Relaxed crystal structures

HoNiP (P63/mmc), relaxed in r2SCAN:
{"group": "P6_3/mmc", "cell": {"a": 3.858, "c": 15.4}, "sites": [["Ho", "2a", 0, 0, 0], ["Ho", "2b", 0, 0, 0.25], ["Ni", "4f", "1/3", "2/3", 0.1286], ["P", "4f", "1/3", "2/3", 0.6229]]}

HoScB4 (P6/mmm), relaxed in r2SCAN:
{"group": "P6/mmm", "cell": {"a": 3.205, "c": 7.377}, "sites": [["Ho", "1a", 0, 0, 0], ["Sc", "1b", 0, 0, 0.5], ["B", "4h", "1/3", "2/3", 0.2635]]}

HoAlB4 (Cmmm), relaxed in r2SCAN:
{"group": "Cmmm", "cell": {"a": 7.316, "b": 9.334, "c": 3.538}, "sites": [["Ho", "4i", 0, 0.3002, 0], ["Al", "4g", 0.1796, 0, 0], ["B", "4h", 0.3782, 0, 0.5], ["B", "8q", 0.2225, 0.1594, 0.5], ["B", "4j", 0, 0.092, 0.5]]}

HoBeB4 (Cmmm), relaxed in r2SCAN:
{"group": "Cmmm", "cell": {"a": 7.205, "b": 9.246, "c": 3.361}, "sites": [["Ho", "4i", 0, 0.3012, 0], ["Be", "4g", 0.1742, 0, 0], ["B", "4h", 0.3745, 0, 0.5], ["B", "8q", 0.222, 0.1568, 0.5], ["B", "4j", 0, 0.09, 0.5]]}

HoVB4 (Cmmm), relaxed in r2SCAN:
{"group": "Cmmm", "cell": {"a": 7.352, "b": 9.431, "c": 3.424}, "sites": [["Ho", "4i", 0, 0.303, 0], ["V", "4g", 0.1658, 0, 0], ["B", "4h", 0.3757, 0, 0.5], ["B", "8q", 0.2241, 0.1569, 0.5], ["B", "4j", 0, 0.0927, 0.5]]}

Ho2BeAl2B7 (Amm2), relaxed in r2SCAN:
{"group": "Amm2", "cell": {"a": 3.491, "b": 9.496, "c": 7.53}, "sites": [["Ho", "4d", 0, 0.3007, 0], ["Al", "2a", 0, 0, 0.1794], ["Al", "2a", 0, 0, 0.8225], ["B", "2b", 0.5, 0, 0.365], ["Be", "2b", 0.5, 0, 0.6181], ["B", "4e", 0.5, 0.1569, 0.2217], ["B", "4e", 0.5, 0.1665, 0.7832], ["B", "4e", 0.5, 0.0934, -0.0015]]}

HoAlB4 (Pbam), relaxed in r2SCAN:
{"group": "Pbam", "cell": {"a": 5.931, "b": 11.49, "c": 3.546}, "sites": [["Ho", "4g", 0.1289, 0.15, 0], ["Al", "4g", 0.1374, 0.4102, 0], ["B", "4h", 0.2897, 0.3127, 0.5], ["B", "4h", 0.3664, 0.4692, 0.5], ["B", "4h", 0.3865, 0.0469, 0.5], ["B", "4h", 0.4733, 0.1925, 0.5]]}

HoAlB4 (P6/mmm), relaxed in r2SCAN:
{"group": "P6/mmm", "cell": {"a": 3.111, "c": 7.144}, "sites": [["Ho", "1a", 0, 0, 0], ["Al", "1b", 0, 0, 0.5], ["B", "4h", "1/3", "2/3", 0.2785]]}
